Relaxed structures: I41/amd TiO2(112) on I-42d CuBSe2(101)

2 cells of TiO2(112) on 2 of CuBSe2(101), with [1-10] along [010]; the film is strained by +0.7% and −1.5% in the plane and +0.7% along its normal. The learned potential PET-MAD placed the film on the substrate, for up to three pairs of terminations. DFT then relaxed up to 6 Å on each side of the interface, with the rest of the substrate held and the rest of the film rigid, and the same atoms of each slab alone.

The interface (16 B, 16 Cu, 64 O, 32 Se and 32 Ti atoms), relaxed in r2SCAN+rVV10:
160
Lattice="5.2733 0 0 0 10.9908 0 0 0 50.4" pbc="T T F"
Se 3.919 0.525 6.509
Se 1.282 6.02 6.509
Se 3.727 3.812 7.207
Se 1.09 9.307 7.207
B 2.926 1.992 7.393
B 0.29 7.487 7.393
B 2.629 5.412 7.927
B 5.266 10.907 7.927
Se 1.237 1.632 8.322
Se 3.874 7.128 8.322
Cu 5.215 3.471 9.055
Cu 2.579 8.966 9.055
Se 1.568 5.069 9.681
Se 4.205 10.565 9.681
Cu 2.64 1.29 10.214
Cu 0.004 6.785 10.214
Se 3.953 3.096 11.03
Se 1.316 8.592 11.03
B 2.634 4.658 11.406
B 5.271 10.153 11.406
Se 1.075 0.86 11.973
Se 3.712 6.356 11.973
B 0 2.55 12.552
B 2.637 8.046 12.552
Se 1.318 4.124 12.917
Se 3.955 9.619 12.917
Cu 2.637 0.435 13.708
Cu 0 5.931 13.708
Se 4.198 2.125 14.287
Se 1.562 7.621 14.287
Cu 2.637 3.815 14.865
Cu 0 9.311 14.865
Se 1.318 0.127 15.657
Se 3.955 5.622 15.657
B 0 1.7 16.022
B 2.637 7.196 16.022
Se 1.075 3.39 16.6
Se 3.712 8.886 16.6
B 0 5.08 17.178
B 2.637 10.576 17.178
Se 3.955 1.159 17.543
Se 1.318 6.654 17.543
Cu 2.637 2.965 18.335
Cu 0 8.461 18.335
Se 4.198 4.659 18.915
Se 1.565 10.146 18.92
Cu 0.016 0.835 19.466
Cu 2.576 6.305 19.544
Se 3.909 8.139 20.245
Se 1.333 2.639 20.261
B 0.016 4.212 20.638
B 2.638 9.707 20.667
Se 3.779 0.375 21.198
Se 0.999 5.933 21.288
B 2.656 2.045 21.764
B 5.15 7.693 21.811
Se 3.954 3.659 22.134
Se 1.268 9.195 22.197
Cu 2.803 5.651 22.686
Cu 0.2 0.264 22.859
Se 2.049 1.545 23.61
Cu 0.122 2.777 23.64
Se 4.246 7.22 23.613
Cu 2.239 8.141 24.163
O 4.862 0.119 25.498
O 0.325 2.928 25.578
O 0.985 8.398 25.579
O 4.515 5.45 25.86
Ti 4.905 7.144 26.43
Ti 0.63 9.916 26.548
Ti 4.763 1.578 26.6
Ti 0.476 4.385 26.709
O 0.888 6.326 27.43
O 4.651 8.992 27.398
O 0.683 0.725 27.622
O 3.24 1.496 27.739
O 2.15 4.235 27.789
O 2.103 9.712 27.835
O 4.833 3.415 27.859
O 3.471 6.952 27.853
Ti 2.149 5.915 28.831
Ti 3.379 8.612 28.841
Ti 2.105 0.36 28.879
Ti 3.298 3.16 28.906
O 2.024 2.132 29.816
O 3.367 4.887 29.847
O 2.087 7.649 29.808
O 3.459 10.409 29.784
O 0.748 5.593 30.177
O 4.721 8.33 30.195
O 0.814 0.045 30.26
O 4.612 2.791 30.328
Ti 0.759 1.8 31.201
Ti 4.711 4.548 31.2
Ti 0.759 7.295 31.201
Ti 4.711 10.044 31.2
O 4.72 0.779 32.183
O 0.75 3.528 32.181
O 4.72 6.274 32.183
O 0.75 9.023 32.181
O 2.081 1.498 32.572
O 3.385 4.248 32.57
O 2.081 6.993 32.572
O 3.385 9.744 32.57
Ti 3.395 0.479 33.551
Ti 2.074 3.227 33.55
Ti 3.395 5.974 33.551
Ti 2.074 8.723 33.55
O 3.387 2.207 34.532
O 2.083 4.953 34.533
O 3.387 7.702 34.532
O 2.083 10.449 34.533
O 4.717 0.177 34.922
O 0.748 2.927 34.92
O 4.717 5.672 34.922
O 0.748 8.423 34.92
Ti 4.711 1.906 35.901
Ti 0.759 4.654 35.901
Ti 4.711 7.402 35.901
Ti 0.759 10.149 35.901
O 0.75 0.886 36.882
O 4.72 3.632 36.883
O 0.75 6.381 36.882
O 4.72 9.128 36.883
O 3.385 1.606 37.27
O 2.081 4.351 37.272
O 3.385 7.102 37.27
O 2.081 9.847 37.272
Ti 2.074 0.585 38.251
Ti 3.395 3.333 38.251
Ti 2.074 6.081 38.251
Ti 3.395 8.828 38.251
O 2.049 2.304 39.215
O 3.418 5.053 39.215
O 2.049 7.8 39.215
O 3.418 10.548 39.215
O 0.77 0.231 39.609
O 4.693 2.976 39.613
O 0.77 5.726 39.609
O 4.693 8.472 39.613
Ti 0.678 1.97 40.578
Ti 4.792 4.719 40.578
Ti 0.678 7.466 40.578
Ti 4.792 10.215 40.578
O 4.7 0.9 41.599
O 0.768 3.649 41.599
O 4.7 6.396 41.599
O 0.768 9.145 41.599
O 2.004 1.544 41.881
O 3.465 4.293 41.882
O 2.004 7.04 41.881
O 3.465 9.789 41.882
Ti 3.182 0.685 42.881
Ti 2.285 3.433 42.878
Ti 3.182 6.18 42.881
Ti 2.285 8.928 42.878
O 3.328 2.204 43.86
O 2.137 4.95 43.86
O 3.328 7.699 43.86
O 2.137 10.445 43.86

The strained slab of I41/amd TiO2(112) alone (64 O and 32 Ti atoms), relaxed in r2SCAN+rVV10:
96
Lattice="5.2733 0 0 0 10.9908 0 0 0 32" pbc="T T F"
O 4.792 0.136 6.864
O 0.693 2.884 6.863
O 4.792 5.631 6.864
O 0.693 8.379 6.862
Ti 4.922 1.657 7.834
Ti 0.566 4.404 7.835
Ti 4.922 7.152 7.834
Ti 0.566 9.899 7.835
O 0.821 0.809 8.851
O 4.668 3.556 8.853
O 0.822 6.304 8.851
O 4.668 9.052 8.853
O 3.403 1.452 9.112
O 2.085 4.2 9.112
O 3.404 6.948 9.113
O 2.085 9.695 9.111
Ti 2.149 0.364 10.144
Ti 3.34 3.111 10.145
Ti 2.149 5.859 10.144
Ti 3.34 8.607 10.146
O 2.077 2.115 11.118
O 3.41 4.863 11.117
O 2.077 7.61 11.118
O 3.411 10.358 11.117
O 0.786 0.047 11.506
O 4.701 2.794 11.508
O 0.786 5.542 11.506
O 4.7 8.289 11.508
Ti 0.769 1.771 12.478
Ti 4.721 4.52 12.477
Ti 0.769 7.267 12.478
Ti 4.721 10.015 12.477
O 4.73 0.75 13.46
O 0.76 3.499 13.458
O 4.73 6.246 13.46
O 0.76 8.995 13.458
O 2.091 1.469 13.849
O 3.395 4.22 13.846
O 2.091 6.965 13.849
O 3.395 9.715 13.846
Ti 3.405 0.45 14.828
Ti 2.084 3.199 14.827
Ti 3.405 5.946 14.828
Ti 2.084 8.694 14.827
O 3.396 2.178 15.808
O 2.093 4.925 15.81
O 3.396 7.674 15.808
O 2.093 10.42 15.81
O 4.727 0.148 16.199
O 0.758 2.899 16.197
O 4.727 5.644 16.199
O 0.758 8.394 16.197
Ti 4.721 1.878 17.177
Ti 0.769 4.625 17.178
Ti 4.721 7.373 17.177
Ti 0.769 10.12 17.178
O 0.76 0.857 18.158
O 4.73 3.604 18.16
O 0.76 6.353 18.158
O 4.73 9.099 18.16
O 3.395 1.578 18.547
O 2.091 4.323 18.549
O 3.395 7.073 18.547
O 2.091 9.818 18.549
Ti 2.084 0.557 19.527
Ti 3.405 3.304 19.528
Ti 2.084 6.052 19.527
Ti 3.405 8.799 19.528
O 2.059 2.276 20.491
O 3.428 5.024 20.492
O 2.059 7.771 20.491
O 3.428 10.52 20.492
O 0.78 0.202 20.886
O 4.703 2.948 20.89
O 0.78 5.697 20.886
O 4.703 8.443 20.89
Ti 0.688 1.942 21.855
Ti 4.802 4.691 21.855
Ti 0.688 7.437 21.855
Ti 4.802 10.186 21.855
O 4.71 0.872 22.876
O 0.778 3.62 22.876
O 4.71 6.367 22.876
O 0.778 9.116 22.876
O 2.014 1.516 23.158
O 3.475 4.265 23.159
O 2.014 7.011 23.158
O 3.475 9.76 23.159
Ti 3.192 0.656 24.158
Ti 2.295 3.404 24.155
Ti 3.192 6.152 24.158
Ti 2.295 8.9 24.155
O 3.338 2.175 25.137
O 2.147 4.921 25.137
O 3.338 7.671 25.137
O 2.147 10.417 25.137

The interface (16 B, 16 Cu, 64 O, 32 Se and 32 Ti atoms), relaxed in r2SCAN+rVV10:
160
Lattice="5.2733 0 0 0 10.9908 0 0 0 50.4" pbc="T T F"
Se 1.959 2.655 6.701
Se 4.596 8.151 6.701
Cu 0.083 1.523 6.971
Cu 2.72 7.018 6.971
Cu 0.25 3.924 7.753
Cu 2.887 9.419 7.753
Se 3.881 0.511 8.303
Se 1.244 6.006 8.303
B 2.577 2.156 8.601
B 5.213 7.652 8.601
Se 3.709 3.82 9.23
Se 1.072 9.315 9.23
B 0.003 0.025 9.799
B 2.639 5.52 9.799
Se 1.303 1.599 10.166
Se 3.94 7.095 10.166
Cu 5.271 3.41 10.956
Cu 2.634 8.906 10.956
Se 1.562 5.089 11.531
Se 4.199 10.585 11.531
Cu 2.637 1.285 12.105
Cu 0 6.781 12.105
Se 3.955 3.092 12.897
Se 1.318 8.588 12.897
B 2.637 4.666 13.262
B 0 10.161 13.262
Se 1.075 0.86 13.84
Se 3.712 6.356 13.84
B 0 2.55 14.419
B 2.637 8.046 14.419
Se 1.318 4.124 14.784
Se 3.955 9.619 14.784
Cu 2.637 0.435 15.575
Cu 0 5.931 15.575
Se 4.198 2.125 16.154
Se 1.562 7.621 16.154
Cu 2.637 3.815 16.732
Cu 0 9.311 16.732
Se 1.318 0.127 17.524
Se 3.955 5.622 17.524
B 0 1.7 17.889
B 2.637 7.196 17.889
Se 1.075 3.39 18.467
Se 3.712 8.886 18.467
B 5.26 5.072 19.031
B 2.63 10.597 19.05
Se 3.963 1.147 19.449
Se 1.271 6.68 19.367
Cu 2.608 2.93 20.231
Cu 5.219 8.448 20.369
Se 4.201 4.607 20.736
Se 1.52 10.263 20.764
Cu 2.605 6.204 21.216
Cu 5.161 0.912 21.555
Se 3.649 8.108 22.091
Se 1.342 2.695 22.201
B 0.027 4.287 22.473
B 2.554 9.887 22.539
B 0.191 7.729 22.646
Se 1.058 5.992 22.971
Se 3.65 0.445 23.387
Se 0.954 9.243 23.669
B 2.682 2.36 23.807
Se 4.119 3.847 24.065
O 2.16 2.247 25.117
O 2.926 7.712 25.443
O 1.386 5.149 25.595
O 1.275 10.686 25.787
Ti 1.711 8.909 26.326
Ti 2.6 0.69 26.388
Ti 1.503 3.592 26.413
Ti 2.732 6.215 26.402
O 3.007 9.842 27.194
O 2.874 4.298 27.349
O 1.6 7.16 27.424
O 1.674 1.713 27.514
O 4.25 0.899 27.614
O 4.248 6.357 27.645
O 0.117 3.621 27.651
O 0.25 9.116 27.685
Ti 4.233 10.202 28.64
Ti 0.169 1.927 28.693
Ti 4.178 4.713 28.701
Ti 0.181 7.456 28.701
O 0.217 0.194 29.644
O 4.138 8.438 29.618
O 4.158 2.946 29.657
O 0.234 5.68 29.651
O 2.862 5.014 30.043
O 2.85 10.491 30.003
O 1.486 2.266 30.108
O 1.498 7.758 30.083
Ti 1.537 0.525 31.022
Ti 2.858 3.273 31.023
Ti 1.537 6.02 31.022
Ti 2.858 8.768 31.023
O 2.849 1.545 32.003
O 1.546 4.294 32.005
O 2.849 7.04 32.003
O 1.546 9.79 32.005
O 0.211 0.825 32.391
O 4.18 3.575 32.394
O 0.211 6.32 32.391
O 4.18 9.07 32.394
Ti 4.174 1.846 33.372
Ti 0.222 4.594 33.373
Ti 4.174 7.341 33.372
Ti 0.222 10.089 33.373
O 4.183 0.12 34.355
O 0.213 2.866 34.353
O 4.183 5.615 34.355
O 0.213 8.361 34.353
O 2.847 2.146 34.741
O 1.544 4.896 34.744
O 2.847 7.641 34.741
O 1.544 10.391 34.744
Ti 2.858 0.419 35.723
Ti 1.537 3.167 35.722
Ti 2.858 5.915 35.723
Ti 1.537 8.662 35.722
O 1.546 1.441 36.705
O 2.849 4.187 36.703
O 1.546 6.936 36.705
O 2.849 9.682 36.703
O 4.18 0.722 37.094
O 0.211 3.467 37.091
O 4.18 6.217 37.094
O 0.211 8.962 37.091
Ti 0.222 1.74 38.073
Ti 4.174 4.488 38.072
Ti 0.222 7.236 38.073
Ti 4.174 9.983 38.072
O 0.244 0.02 39.037
O 4.148 2.769 39.036
O 0.244 5.515 39.037
O 4.148 8.264 39.036
O 1.52 2.097 39.435
O 2.87 4.842 39.431
O 1.52 7.592 39.435
O 2.87 10.338 39.431
Ti 1.618 0.354 40.4
Ti 2.777 3.103 40.4
Ti 1.618 5.849 40.4
Ti 2.777 8.598 40.4
O 2.868 1.424 41.421
O 1.526 4.172 41.421
O 2.868 6.919 41.421
O 1.526 9.668 41.421
O 0.291 0.78 41.704
O 4.104 3.529 41.703
O 0.291 6.275 41.704
O 4.104 9.024 41.703
Ti 4.385 1.64 42.7
Ti 0.008 4.388 42.703
Ti 4.385 7.136 42.7
Ti 0.008 9.883 42.703
O 4.236 0.123 43.682
O 0.154 2.869 43.681
O 4.236 5.619 43.682
O 0.154 8.365 43.681
